Relaxed structures: P42/nmc Zn3P2(100) on P-4m2 HgCdTe2(100) [zincblende (110)]

1 cell of Zn3P2(100) on 3 of HgCdTe2(100), with [010] along [011]; the film is strained by +0.4% and −0.1% in the plane and −0.1% along its normal. The learned potential PET-MAD placed the film on the substrate, for up to three pairs of terminations. DFT then relaxed up to 6 Å on each side of the interface, with the rest of the substrate held and the rest of the film rigid, and the same atoms of each slab alone.

The interface (15 Cd, 15 Hg, 48 P, 30 Te and 72 Zn atoms), relaxed in r2SCAN+rVV10:
180
Lattice="4.6089 6.5552 0 -9.2178 6.5552 0 0 0 60.48" pbc="T T F"
Te 0.003 1.511 7.481
Te -4.606 8.066 7.481
Te 0.003 8.066 7.481
Cd -2.301 2.846 8.302
Cd -6.91 9.401 8.302
Cd -2.301 9.401 8.302
Hg 0.003 0.12 9.905
Hg -4.606 6.675 9.905
Hg 0.003 6.675 9.905
Te -6.912 4.975 10.073
Te -2.304 4.975 10.073
Te 2.305 4.975 10.073
Te 0 1.646 12.327
Cd -2.304 3.278 12.327
Cd 2.304 3.278 12.327
Te -4.609 8.201 12.327
Te 0 8.201 12.327
Cd -2.304 9.833 12.327
Hg 0 0 14.631
Te -2.304 4.909 14.631
Te 2.304 4.909 14.631
Hg -4.609 6.555 14.631
Hg 0 6.555 14.631
Te -2.304 11.464 14.631
Te 0 1.646 16.936
Cd -2.304 3.278 16.936
Cd 2.304 3.278 16.936
Te -4.609 8.201 16.936
Te 0 8.201 16.936
Cd -2.304 9.833 16.936
Hg 0 0 19.24
Te -2.304 4.909 19.24
Te 2.304 4.909 19.24
Hg -4.609 6.555 19.24
Hg 0 6.555 19.24
Te -2.304 11.464 19.24
Te 0 1.646 21.545
Cd -2.304 3.278 21.545
Cd 2.304 3.278 21.545
Te -4.609 8.201 21.545
Te 0 8.201 21.545
Cd -2.304 9.833 21.545
Hg 0 0 23.849
Te -2.304 4.909 23.849
Te 2.304 4.909 23.849
Hg -4.609 6.555 23.849
Hg 0 6.555 23.849
Te -2.304 11.464 23.849
Te 0.097 1.817 25.993
Cd -2.354 3.196 26.042
Te -4.644 8.073 26.186
Te -0.085 8.239 26.181
Cd -2.464 9.831 26.153
Cd -6.723 9.963 26.27
Hg -0.347 0.587 28.396
Te -1.815 4.576 28.444
Te -2.869 11.481 28.381
Te 2.08 5.301 28.573
Hg -0.354 7.071 28.746
Hg -5.539 7.402 28.945
Zn -3.399 6.065 29.946
Zn -0.685 3.427 30.5
Zn -2.163 10.242 30.529
P 0.361 1.31 30.725
P -2.073 7.846 30.683
P 2.812 4.369 30.773
Zn 0.267 8.623 30.941
P -4.527 4.385 30.99
Zn -6.628 8.591 30.973
Zn -4.378 12.025 30.987
P -0.869 4.496 32.579
Zn 1.589 5.274 32.586
Zn -0.911 1.521 32.709
Zn -1.273 6.798 32.698
P 1.412 7.637 32.659
Zn -5.696 5.423 32.776
P -5.483 7.717 32.813
Zn -3.457 8.767 32.799
P -3.222 11.071 32.803
Zn -3.135 3.922 32.869
Zn -4.63 11.988 34.448
Zn -6.761 8.667 34.496
P 0.24 1.235 34.745
Zn -0.011 3.782 34.666
P 2.465 4.47 34.725
P -2.069 7.769 34.704
Zn 0.41 8.369 34.666
P -4.373 4.421 34.787
Zn -4.263 6.811 34.954
Zn -1.976 10.146 34.991
Zn -0.992 1.723 36.719
Zn -3.216 3.932 36.715
P -0.926 4.452 36.717
Zn 1.621 5.43 36.717
Zn -7.644 6.829 36.723
Zn -1.24 6.789 36.72
P -5.514 7.742 36.719
P 1.327 7.767 36.718
Zn -5.353 10.058 36.724
P -3.271 11.075 36.72
Zn -4.226 6.799 38.448
Zn -1.99 10.135 38.452
P 0.235 1.193 38.698
Zn 0.054 3.746 38.693
P -4.38 4.428 38.732
P 2.525 4.423 38.695
P -2.063 7.759 38.737
Zn 0.409 8.433 38.74
Zn -6.768 8.602 38.986
Zn -4.534 11.939 38.988
Zn -0.931 1.691 40.716
Zn -3.152 3.907 40.711
P -0.862 4.41 40.714
Zn -5.727 5.343 40.71
Zn 1.704 5.388 40.716
Zn -1.163 6.749 40.715
P -5.488 7.651 40.713
P 1.39 7.723 40.714
Zn -3.405 8.667 40.713
P -3.249 10.984 40.713
Zn -6.766 8.599 42.443
Zn -4.529 11.935 42.443
P 0.237 1.192 42.733
Zn 0.057 3.744 42.734
P -4.384 4.428 42.689
P 2.528 4.42 42.734
P -2.063 7.758 42.693
Zn 0.409 8.433 42.689
Zn -4.224 6.795 42.984
Zn -1.991 10.135 42.977
Zn -0.992 1.723 44.71
Zn -3.216 3.932 44.706
P -0.926 4.452 44.708
Zn 1.621 5.43 44.708
Zn -7.644 6.829 44.714
Zn -1.24 6.789 44.711
P -5.514 7.742 44.711
P 1.327 7.767 44.71
Zn -5.353 10.058 44.716
P -3.271 11.075 44.711
Zn -4.226 6.799 46.44
Zn -1.99 10.135 46.443
P 0.235 1.193 46.689
Zn 0.054 3.746 46.684
P -4.38 4.428 46.723
P 2.525 4.423 46.686
P -2.063 7.759 46.728
Zn 0.409 8.433 46.731
Zn -6.768 8.602 46.978
Zn -4.534 11.939 46.98
Zn -5.725 5.434 48.64
P -3.188 10.993 48.648
Zn -0.928 1.638 48.706
Zn -3.131 3.928 48.659
P -0.837 4.389 48.736
Zn 1.742 5.422 48.659
Zn -1.133 6.737 48.681
P -5.496 7.72 48.706
P 1.357 7.736 48.739
Zn -3.398 8.692 48.692
P -4.486 4.439 50.626
P 2.652 4.361 50.585
Zn -6.663 8.435 50.635
Zn -4.25 11.755 50.581
P 0.219 1.115 50.729
Zn 0.254 3.71 50.705
P -2.081 7.666 50.705
Zn 0.512 8.495 50.77
Zn -4.218 6.797 51.256
Zn -1.907 9.935 51.361
Zn -2.671 4.308 51.925
Zn 1.909 5.901 52.021
Zn -0.797 6.458 52.242
Zn -1.321 1.914 52.275
Zn -7.506 6.622 52.425
Zn -5.178 9.865 52.401
P -3.283 10.996 52.826
P -0.668 4.211 52.897
P -5.583 7.704 52.854
P 1.148 7.787 52.967

The strained slab of P42/nmc Zn3P2(100) alone (48 P and 72 Zn atoms), relaxed in r2SCAN+rVV10:
120
Lattice="4.6089 6.5552 0 -9.2178 6.5552 0 0 0 35.84" pbc="T T F"
P 0.219 1.351 6.706
P 2.343 4.355 6.712
P -4.642 4.391 6.792
P -2.144 7.961 6.797
Zn 0.074 3.709 6.931
Zn -3.896 6.528 7.13
Zn 0.131 8.588 7.095
Zn -2.234 10.266 7.08
Zn -5.055 12.281 7.162
Zn -6.925 8.69 7.402
Zn -0.903 1.657 8.739
P -1.131 4.571 8.724
Zn 1.67 5.322 8.74
P 1.363 7.707 8.811
P -3.543 11.194 8.819
Zn -3.355 3.897 8.869
Zn -5.916 5.374 8.943
Zn -1.25 6.895 8.867
P -5.488 7.659 8.869
Zn -3.488 8.837 8.943
Zn -6.839 8.629 10.623
Zn -4.797 12.098 10.612
Zn -0.18 3.893 10.761
Zn 0.329 8.43 10.784
P 0.126 1.314 10.879
P -4.536 4.458 10.852
P 2.342 4.453 10.878
P -2.172 7.83 10.853
Zn -4.342 6.836 11.108
Zn -2.11 10.172 11.175
Zn -1.127 1.772 12.842
Zn -3.351 3.981 12.838
P -1.061 4.501 12.841
Zn 1.486 5.479 12.84
Zn -1.375 6.838 12.844
Zn -7.779 6.878 12.846
P -5.649 7.79 12.843
P 1.192 7.816 12.842
Zn -5.488 10.107 12.848
P -3.407 11.123 12.843
Zn -4.362 6.848 14.572
Zn -2.125 10.184 14.575
P 0.1 1.242 14.821
Zn -0.081 3.795 14.816
P 2.389 4.472 14.818
P -4.516 4.477 14.855
P -2.198 7.808 14.861
Zn 0.274 8.482 14.863
Zn -6.904 8.651 15.11
Zn -4.669 11.988 15.112
Zn -1.066 1.74 16.839
Zn -3.287 3.955 16.835
P -0.997 4.459 16.837
Zn -5.863 5.391 16.834
Zn 1.568 5.437 16.84
Zn -1.299 6.798 16.839
P -5.623 7.699 16.837
P 1.254 7.771 16.838
Zn -3.541 8.716 16.836
P -3.384 11.033 16.836
Zn -6.901 8.648 18.566
Zn -4.665 11.984 18.567
P -4.519 4.477 18.813
P -2.198 7.807 18.817
Zn 0.274 8.482 18.813
P 0.102 1.241 18.857
Zn -0.078 3.793 18.857
P 2.392 4.469 18.857
Zn -4.359 6.844 19.107
Zn -2.126 10.184 19.101
Zn -1.127 1.772 20.834
Zn -3.351 3.981 20.83
P -1.061 4.501 20.832
Zn 1.486 5.479 20.832
Zn -1.375 6.838 20.835
Zn -7.779 6.878 20.837
P -5.649 7.79 20.834
P 1.192 7.816 20.833
Zn -5.488 10.107 20.839
P -3.407 11.123 20.835
Zn -4.362 6.848 22.563
Zn -2.125 10.184 22.567
P 0.1 1.242 22.812
Zn -0.081 3.795 22.808
P -4.516 4.477 22.846
P 2.389 4.472 22.81
P -2.198 7.808 22.852
Zn 0.274 8.482 22.855
Zn -6.904 8.651 23.101
Zn -4.669 11.988 23.103
Zn -1.063 1.687 24.829
Zn -3.266 3.977 24.782
Zn -5.861 5.483 24.763
Zn 1.607 5.471 24.783
Zn -1.269 6.786 24.804
P -5.631 7.769 24.83
Zn -3.533 8.741 24.815
P -3.323 11.042 24.771
P -0.972 4.438 24.859
P 1.222 7.785 24.862
P 2.517 4.41 26.709
P -4.622 4.487 26.749
Zn -4.385 11.804 26.704
Zn 0.119 3.759 26.828
P -2.217 7.715 26.828
Zn -6.799 8.483 26.759
P 0.084 1.164 26.852
Zn 0.377 8.543 26.893
Zn -4.353 6.846 27.379
Zn -2.042 9.984 27.484
Zn -2.806 4.357 28.048
Zn 1.774 5.95 28.144
Zn -1.456 1.963 28.398
Zn -0.932 6.507 28.365
Zn -7.641 6.671 28.549
Zn -5.313 9.914 28.525
P -3.419 11.045 28.95
P -0.804 4.26 29.02
P -5.718 7.753 28.977
P 1.013 7.836 29.091

The interface (15 Cd, 15 Hg, 48 P, 30 Te and 72 Zn atoms), relaxed in r2SCAN+rVV10:
180
Lattice="4.6089 6.5552 0 -9.2178 6.5552 0 0 0 60.48" pbc="T T F"
Te -2.307 4.779 7.52
Te 2.302 4.779 7.52
Te -2.307 11.334 7.52
Hg -4.61 6.106 8.319
Hg -0.001 6.106 8.319
Hg -4.61 12.661 8.319
Cd -2.302 3.359 9.96
Cd 2.307 3.359 9.96
Cd -2.302 9.914 9.96
Te 0.002 1.704 10.062
Te -4.607 8.259 10.062
Te 0.002 8.259 10.062
Hg 0 0 12.343
Te -2.304 4.909 12.343
Te 2.304 4.909 12.343
Hg -4.609 6.555 12.343
Hg 0 6.555 12.343
Te -2.304 11.464 12.343
Te 0 1.646 14.647
Cd -2.304 3.278 14.647
Cd 2.304 3.278 14.647
Te -4.609 8.201 14.647
Te 0 8.201 14.647
Cd -2.304 9.833 14.647
Hg 0 0 16.952
Te -2.304 4.909 16.952
Te 2.304 4.909 16.952
Hg -4.609 6.555 16.952
Hg 0 6.555 16.952
Te -2.304 11.464 16.952
Te 0 1.646 19.256
Cd -2.304 3.278 19.256
Cd 2.304 3.278 19.256
Te -4.609 8.201 19.256
Te 0 8.201 19.256
Cd -2.304 9.833 19.256
Hg 0 0 21.561
Te -2.304 4.909 21.561
Te 2.304 4.909 21.561
Hg -4.609 6.555 21.561
Hg 0 6.555 21.561
Te -2.304 11.464 21.561
Te 0 1.646 23.865
Cd -2.304 3.278 23.865
Cd 2.304 3.278 23.865
Te -4.609 8.201 23.865
Te 0 8.201 23.865
Cd -2.304 9.833 23.865
Hg -4.853 6.413 26.03
Hg -4.561 12.878 26.009
Te 2.228 4.928 26.114
Te -2.364 5.029 26.074
Hg -0.049 6.577 26.16
Te -2.342 11.185 26.365
Te -4.956 8.267 28.188
Te 0.063 1.634 28.346
Te 0.522 8.299 28.385
Cd -2.277 9.093 28.507
Cd 2.195 3.575 28.586
Cd -1.947 3.856 28.595
Zn -2.643 5.442 30.609
Zn -5.06 7.238 30.604
P -0.756 1.482 30.741
P 1.629 4.835 30.683
Zn 1.545 7.218 30.709
P -4.961 4.814 30.788
Zn -0.653 9.072 30.848
P -2.634 7.819 30.926
Zn -0.608 3.923 30.968
Zn 3.827 5.588 31.148
P -6.227 8.039 32.508
Zn -8.504 7.489 32.609
P -3.894 11.254 32.616
Zn 2.333 3.727 32.656
Zn -6.253 5.338 32.715
Zn -3.746 8.916 32.739
Zn -3.713 3.933 32.761
P 0.736 8.123 32.774
Zn -1.348 7.053 32.851
P -1.535 4.746 32.962
Zn 2.009 7.114 34.46
Zn -0.249 3.708 34.566
Zn -5.335 7.353 34.61
P -0.388 1.36 34.695
P 1.899 4.75 34.736
P -5.105 4.772 34.727
P -2.831 7.987 34.735
Zn -4.847 11.833 34.664
Zn -2.893 5.616 35.006
Zn -0.637 8.945 34.952
Zn -1.808 2.348 36.713
P -1.571 4.658 36.711
Zn -6.235 5.245 36.706
Zn 0.511 5.675 36.715
Zn -8.46 7.454 36.71
P -6.17 7.966 36.709
P 0.671 7.991 36.71
Zn -3.603 8.943 36.711
Zn -6.464 10.302 36.708
P -3.916 11.28 36.708
Zn -2.853 5.598 38.443
Zn -0.616 8.934 38.439
P -0.469 1.429 38.688
P -5.071 4.749 38.722
P 1.851 4.754 38.686
Zn -5.252 7.299 38.73
P -2.78 7.973 38.728
Zn -4.897 11.986 38.684
Zn -0.308 3.794 38.979
Zn 1.926 7.13 38.977
Zn -3.724 3.834 40.701
P -1.594 4.749 40.703
Zn -6.299 5.271 40.702
Zn -1.437 7.065 40.703
Zn -8.521 7.486 40.707
P -6.232 8.01 40.705
P 0.645 8.082 40.704
Zn -3.679 8.984 40.706
Zn -6.546 10.345 40.707
P -3.981 11.322 40.705
Zn -0.313 3.797 42.434
Zn 1.923 7.133 42.434
P -0.471 1.43 42.724
P -5.067 4.749 42.68
P 1.848 4.757 42.724
Zn -5.252 7.3 42.68
P -2.78 7.974 42.684
Zn -4.9 11.989 42.725
Zn -2.852 5.598 42.968
Zn -0.619 8.937 42.974
Zn -1.808 2.348 44.705
P -1.571 4.658 44.702
Zn -6.235 5.245 44.697
Zn 0.511 5.675 44.706
Zn -8.46 7.454 44.701
P -6.17 7.966 44.7
P 0.671 7.991 44.701
Zn -3.603 8.943 44.702
Zn -6.464 10.302 44.699
P -3.916 11.28 44.699
Zn -2.853 5.598 46.434
Zn -0.616 8.934 46.43
P -0.469 1.429 46.679
P -5.071 4.749 46.714
P 1.851 4.754 46.677
Zn -5.252 7.299 46.722
P -2.78 7.973 46.719
Zn -4.897 11.986 46.675
Zn -0.308 3.794 46.97
Zn 1.926 7.13 46.968
Zn -3.726 3.743 48.63
P -1.655 4.739 48.638
Zn -6.321 5.25 48.649
Zn 2.633 3.756 48.65
Zn -1.445 7.04 48.683
Zn -8.524 7.539 48.697
P -6.2 7.996 48.729
P 0.653 8.012 48.697
Zn -3.709 8.995 48.671
P -4.006 11.344 48.726
Zn -0.593 3.977 50.572
P -4.965 4.739 50.617
P 1.723 4.816 50.576
Zn 1.821 7.298 50.626
P -0.453 1.507 50.72
P -2.761 8.066 50.695
Zn -5.097 12.022 50.695
Zn -5.355 7.238 50.76
Zn -0.625 8.935 51.246
Zn -2.936 5.797 51.352
Zn -6.781 4.869 51.915
Zn -6.752 9.831 52.012
Zn -4.046 9.274 52.232
Zn -8.131 7.263 52.265
Zn -1.945 2.555 52.416
Zn 0.336 5.867 52.392
P -1.559 4.736 52.817
P 0.74 8.029 52.844
P -4.174 11.521 52.887
P -5.991 7.945 52.958

The interface (15 Cd, 15 Hg, 48 P, 30 Te and 72 Zn atoms), relaxed in r2SCAN+rVV10:
180
Lattice="4.6089 6.5552 0 -9.2178 6.5552 0 0 0 60.48" pbc="T T F"
Te -2.307 4.779 7.566
Te 2.302 4.779 7.566
Te -2.307 11.334 7.566
Hg -4.61 6.106 8.365
Hg -0.001 6.106 8.365
Hg -4.61 12.661 8.365
Cd -2.302 3.359 10.006
Cd 2.307 3.359 10.006
Cd -2.302 9.914 10.006
Te 0.002 1.704 10.108
Te -4.607 8.259 10.108
Te 0.002 8.259 10.108
Hg 0 0 12.389
Te -2.304 4.909 12.389
Te 2.304 4.909 12.389
Hg -4.609 6.555 12.389
Hg 0 6.555 12.389
Te -2.304 11.464 12.389
Te 0 1.646 14.693
Cd -2.304 3.278 14.693
Cd 2.304 3.278 14.693
Te -4.609 8.201 14.693
Te 0 8.201 14.693
Cd -2.304 9.833 14.693
Hg 0 0 16.998
Te -2.304 4.909 16.998
Te 2.304 4.909 16.998
Hg -4.609 6.555 16.998
Hg 0 6.555 16.998
Te -2.304 11.464 16.998
Te 0 1.646 19.302
Cd -2.304 3.278 19.302
Cd 2.304 3.278 19.302
Te -4.609 8.201 19.302
Te 0 8.201 19.302
Cd -2.304 9.833 19.302
Hg 0 0 21.607
Te -2.304 4.909 21.607
Te 2.304 4.909 21.607
Hg -4.609 6.555 21.607
Hg 0 6.555 21.607
Te -2.304 11.464 21.607
Te 0 1.646 23.911
Cd -2.304 3.278 23.911
Cd 2.304 3.278 23.911
Te -4.609 8.201 23.911
Te 0 8.201 23.911
Cd -2.304 9.833 23.911
Hg 0.005 6.262 26.005
Te -7.028 5.008 26.132
Te -2.407 4.873 26.194
Hg -4.704 6.526 26.168
Hg 4.443 6.626 26.233
Te 2.349 4.761 26.326
Te -0.036 8.12 28.287
Te -0.132 1.899 28.395
Te -4.176 8.117 28.467
Cd -2.496 3.412 28.621
Cd -2.182 10.258 28.598
Cd -6.708 9.731 28.783
Zn -0.274 0.303 30.475
Zn -2.845 6.813 30.506
P -5.36 11.084 30.637
P -0.714 7.785 30.699
P -3.177 4.545 30.781
Zn -0.728 10.168 30.848
Zn -2.93 11.46 30.868
P -7.178 7.434 30.969
Zn -5.111 8.715 31.059
Zn 0.858 6.675 31.994
Zn 0.627 2.126 32.295
Zn -1.813 3.592 32.377
Zn 2.946 4.919 32.709
P 2.907 7.727 32.698
P 0.48 4.423 32.825
P -3.993 7.666 32.832
P -1.831 10.916 32.967
Zn -4.188 5.259 33.07
Zn -6.438 6.815 33.067
Zn -1.966 8.642 33.419
Zn -0.798 5.326 34.708
Zn 1.519 8.628 34.681
Zn -0.653 0.521 34.819
P -2.907 4.376 34.843
Zn -4.921 8.619 34.826
P -5.329 10.971 34.786
Zn 1.447 3.495 34.911
P -0.55 7.621 34.891
P -7.562 7.689 34.898
Zn -3.033 11.434 34.911
Zn -4.193 5.277 36.581
Zn -1.957 8.613 36.581
P 0.509 4.436 36.831
Zn 2.981 5.11 36.827
P 2.797 7.661 36.827
Zn -6.588 6.976 36.872
P -4.118 7.652 36.872
P -1.799 10.98 36.871
Zn -1.652 3.473 37.121
Zn 0.581 6.812 37.115
Zn -0.644 0.609 38.844
Zn 1.333 3.467 38.849
P -2.941 4.419 38.848
P -7.572 7.685 38.846
P -0.699 7.752 38.849
Zn -5.024 8.663 38.846
P -5.318 10.999 38.847
Zn -3.028 11.511 38.848
Zn -2.781 6.735 38.853
Zn -0.463 10.062 38.852
Zn -1.654 3.476 40.578
Zn 0.582 6.812 40.581
Zn -6.591 6.979 40.822
P -4.121 7.655 40.824
P -1.801 10.981 40.827
P 0.509 4.437 40.866
Zn 2.982 5.111 40.869
P 2.801 7.661 40.861
Zn -4.196 5.279 41.116
Zn -1.962 8.616 41.118
Zn -0.58 0.584 42.841
Zn 1.409 3.426 42.845
P -2.916 4.328 42.843
Zn -0.833 5.345 42.842
P -7.507 7.643 42.843
P -0.676 7.661 42.842
Zn -4.942 8.62 42.845
Zn 1.454 8.575 42.84
P -5.256 10.955 42.844
Zn -2.967 11.479 42.845
Zn -4.193 5.277 44.572
Zn -1.957 8.613 44.572
P 0.509 4.436 44.822
Zn 2.981 5.11 44.818
P 2.797 7.661 44.818
Zn -6.588 6.976 44.863
P -4.118 7.652 44.863
P -1.799 10.98 44.862
Zn -1.652 3.473 45.113
Zn 0.581 6.812 45.107
Zn -0.644 0.609 46.836
Zn 1.333 3.467 46.841
P -2.941 4.419 46.84
Zn -2.781 6.735 46.845
P -7.572 7.685 46.838
P -0.699 7.752 46.841
Zn -5.024 8.663 46.838
Zn -0.463 10.062 46.843
P -5.318 10.999 46.839
Zn -3.028 11.511 46.84
Zn 0.595 6.804 48.511
Zn -1.626 3.463 48.573
P 0.546 4.461 48.831
P -4.175 7.631 48.789
P 2.783 7.633 48.825
P -1.77 11.057 48.792
Zn 3.038 5.065 48.896
Zn -6.686 7.073 48.917
Zn -4.124 5.251 49.04
Zn -2.105 8.735 49.067
Zn -0.768 5.469 50.696
Zn 1.403 8.55 50.691
Zn -0.623 0.544 50.793
Zn 1.456 3.496 50.8
P -2.767 4.28 50.804
P -0.848 7.835 50.867
Zn -4.841 8.509 50.914
P -5.13 10.878 50.854
Zn -2.808 11.403 50.917
P -7.624 7.741 50.963
Zn -4.208 5.311 52.265
Zn -1.205 3.17 52.523
Zn 2.835 5.217 52.549
Zn -2.37 8.927 52.531
Zn 0.467 6.9 52.569
P 0.557 4.595 52.836
Zn -6.434 6.894 52.774
P 2.67 7.58 52.832
P -6.287 4.538 52.937
P -4.169 7.534 52.929

The strained slab of P42/nmc Zn3P2(100) alone (48 P and 72 Zn atoms), relaxed in r2SCAN+rVV10:
120
Lattice="4.6089 6.5552 0 -9.2178 6.5552 0 0 0 35.84" pbc="T T F"
P -5.518 11.029 6.729
P -3.035 4.38 6.842
P -7.319 7.429 6.792
P -0.729 7.665 6.872
Zn -2.624 6.541 7.299
Zn -0.339 9.842 7.28
Zn 1.783 3.122 7.429
Zn -3.38 11.702 7.409
Zn -0.126 0.993 7.735
Zn -4.746 9.13 7.654
Zn 0.662 6.582 8.316
Zn -1.67 3.456 8.432
Zn 3.067 5.154 8.935
P 0.476 4.312 8.973
Zn -6.434 6.948 8.997
P -1.864 10.899 8.978
Zn -4.134 5.127 9.052
P -4.022 7.606 9.121
P 2.677 7.66 9.06
Zn -1.697 8.42 9.111
Zn -0.592 0.594 11.044
Zn 1.393 3.421 11.024
P -2.966 4.408 10.991
Zn -0.867 5.372 11.025
P -7.514 7.629 10.975
P -5.308 10.972 10.974
Zn -2.983 11.411 11.012
P -0.641 7.672 11.059
Zn -4.927 8.653 11.057
Zn 1.436 8.67 11.054
Zn -4.217 5.273 12.737
Zn -1.981 8.609 12.737
P 0.486 4.432 12.987
Zn 2.958 5.107 12.983
Zn -6.612 6.973 13.028
P -4.142 7.649 13.027
P 2.773 7.657 12.983
P -1.823 10.976 13.027
Zn -1.675 3.469 13.277
Zn 0.557 6.809 13.271
Zn -0.667 0.606 15
Zn 1.309 3.463 15.005
P -2.965 4.415 15.004
Zn -2.804 6.732 15.009
P -7.595 7.681 15.002
P -0.723 7.748 15.005
Zn -5.048 8.659 15.002
Zn -0.486 10.058 15.008
P -5.342 10.996 15.003
Zn -3.052 11.507 15.004
Zn -1.678 3.473 16.733
Zn 0.559 6.809 16.737
P 0.486 4.433 17.022
Zn 2.958 5.107 17.025
Zn -6.615 6.975 16.978
P -4.145 7.652 16.98
P 2.777 7.657 17.017
P -1.825 10.977 16.982
Zn -4.22 5.276 17.271
Zn -1.986 8.613 17.273
Zn -0.604 0.581 18.996
Zn 1.385 3.422 19
P -2.939 4.324 18.998
Zn -0.857 5.341 18.998
P -7.531 7.639 18.999
P -0.7 7.657 18.998
Zn -4.965 8.617 19.001
Zn 1.43 8.572 18.995
P -5.28 10.952 18.999
Zn -2.991 11.476 19.001
Zn -4.217 5.273 20.728
Zn -1.981 8.609 20.728
P 0.486 4.432 20.978
Zn 2.958 5.107 20.974
Zn -6.612 6.973 21.019
P -4.142 7.649 21.019
P 2.773 7.657 20.974
P -1.823 10.976 21.018
Zn -1.675 3.469 21.268
Zn 0.557 6.809 21.262
Zn -0.667 0.606 22.991
Zn 1.309 3.463 22.996
P -2.965 4.415 22.995
Zn -2.804 6.732 23
P -7.595 7.681 22.993
P -0.723 7.748 22.996
Zn -5.048 8.659 22.993
Zn -0.486 10.058 22.999
P -5.342 10.996 22.994
Zn -3.052 11.507 22.995
Zn -1.65 3.459 24.729
Zn 0.571 6.801 24.667
P -4.198 7.627 24.944
P -1.794 11.054 24.947
P 0.522 4.458 24.986
P 2.759 7.629 24.981
Zn 3.014 5.061 25.052
Zn -6.71 7.069 25.072
Zn -4.148 5.247 25.195
Zn -2.129 8.732 25.223
Zn 1.379 8.546 26.847
Zn -0.646 0.541 26.949
Zn -0.792 5.466 26.852
Zn 1.433 3.493 26.956
P -2.79 4.276 26.959
P -0.872 7.832 27.022
P -5.154 10.874 27.01
P -7.648 7.737 27.118
Zn -4.865 8.506 27.069
Zn -2.832 11.399 27.073
Zn -4.232 5.307 28.421
Zn -1.228 3.167 28.678
Zn 2.811 5.214 28.705
Zn 0.444 6.897 28.724
Zn -2.394 8.923 28.687
Zn -6.458 6.89 28.929
P 0.534 4.592 28.991
P 2.646 7.576 28.987
P -6.31 4.534 29.093
P -4.193 7.53 29.084
